Relaxed surfaces of Pd4CuGaP (P4/mmm)

Miller indices refer to the conventional cell with roughly a = 3.9 Å, c = 6.7 Å. A slab's termination, or an adsorbate's site, needn't be the most stable one. Unless it was free, the lattice is the bulk crystal's, which may come from another functional.

A (001) slab with S added as an adsorbate (Cu4Ga4P4Pd16S), relaxed in RPBE with the first 19 atoms held:
29
Lattice="5.6437 0 0 0 5.6437 0 0 0 27.5931" pbc="T T F"
P 0 0 6.256
Pd 1.435 1.435 7.41
Pd 4.209 1.435 7.41
Pd 1.435 4.209 7.41
Pd 4.209 4.209 7.41
Cu 0 0 9.217
Ga 2.822 0 9.16
Ga 0 2.822 9.16
Cu 2.822 2.822 9.237
Pd 1.404 1.404 11.097
Pd 4.24 1.404 11.097
Pd 1.404 4.24 11.097
Pd 4.24 4.24 11.097
P 2.822 2.822 12.519
P 0 0 12.574
Pd 1.418 1.418 13.996
Pd 4.225 1.418 13.996
Pd 1.418 4.225 13.996
Pd 4.225 4.225 13.996
Cu 0 0 15.814
Ga 2.822 0 15.859
Ga 0 2.822 15.86
Cu 2.822 2.822 15.888
Pd 1.401 1.401 17.71
Pd 4.243 1.401 17.71
Pd 1.401 4.243 17.71
Pd 4.243 4.243 17.71
P 2.821 2.822 18.908
S 0 0 19.109

A (001) slab with S added as an adsorbate (Cu4Ga4P4Pd16S), relaxed in RPBE with the first 19 atoms held:
29
Lattice="5.6437 0 0 0 5.6437 0 0 0 27.5931" pbc="T T F"
P 0 0 6.256
Pd 1.435 1.435 7.41
Pd 4.209 1.435 7.41
Pd 1.435 4.209 7.41
Pd 4.209 4.209 7.41
Cu 0 0 9.217
Ga 2.822 0 9.16
Ga 0 2.822 9.16
Cu 2.822 2.822 9.237
Pd 1.404 1.404 11.097
Pd 4.24 1.404 11.097
Pd 1.404 4.24 11.097
Pd 4.24 4.24 11.097
P 2.822 2.822 12.519
P 0 0 12.574
Pd 1.418 1.418 13.996
Pd 4.225 1.418 13.996
Pd 1.418 4.225 13.996
Pd 4.225 4.225 13.996
Cu 2.822 2.822 15.848
Cu 0 0 15.857
Ga 2.822 0 15.893
Ga 0 2.822 15.893
Pd 1.394 1.394 17.652
Pd 4.25 1.394 17.652
Pd 1.394 4.25 17.652
Pd 4.25 4.25 17.652
P 2.822 2.822 18.853
S 2.822 2.822 20.808
